Cd2PtO4 (Cmmm)

This crystal was built from Ca2PtO4 (Cmmm; itself a constructed crystal) by replacing Ca by Cd.

VASP relaxed the cell in PBEsol, with PBE PAW potentials (O, Cd, Pt), a 520 eV cutoff, Gaussian smearing of 0.02 eV. A copy was also relaxed with the machine-learned potential MACE-MPA-0 and r2SCAN (VASP).

Computing times, on virtual CPUs of a shared AMD EPYC server
Method | k-points | One run
PBEsol (VASP) | 5×5×8 | not given
r2SCAN (VASP) | 5×5×8 | not given
PBE0-1/3 (VASP) | 3×3×4 | not given
HSE06 (Quantum ESPRESSO) | 3×3×4 | 14 min on 16 CPUs
MACE-MPA-0 | n/a | under 1 s on 1 CPU
One run is the wall time to compute the 7-atom cell from scratch, at fixed geometry with those k-points, plus any analysis of its bands, orbitals and charges, which differs between methods.

Spin-orbit coupling is left out of the properties listed below, though the crystal holds Pt.

{"space_group": "Cmmm (No. 65)", "abc_angstrom": [6.724, 9.289, 3.172], "angles": [90, 90, 90], "sites": [["O", "4g", 0.3102, 0, 0], ["O", "4j", 0, 0.2823, 0.5], ["Cd", "4e", 0.25, 0.25, 0], ["Pt", "2c", 0, 0.5, 0.5]]}

Cd has 6 O at 2.33 to 2.36 Å; Pt has 6 O at 2.02 to 2.04 Å.

Property | Method and value
Band gap (eV) | PBEsol gives 0.27, r2SCAN gives 0.91
Formation energy (eV/atom) | PBEsol gives −0.921, MACE-MPA-0 gives −0.995, r2SCAN gives −1.039
Volume per atom (Å³) | PBEsol gives 14.15, MACE-MPA-0 gives 14.65, r2SCAN gives 14.25
Bulk modulus (GPa) | PBEsol gives 114, MACE-MPA-0 gives 101, r2SCAN gives 120
Harmonic-mean electron mass (m_e) | r2SCAN gives 0.287
Shear modulus (GPa) | PBEsol gives 44, MACE-MPA-0 gives 38, r2SCAN gives 47

The PBEsol gap is so narrow that the bands may be crossed or inverted.

At 0 K, PBEsol finds no imaginary vibration at the zone centre.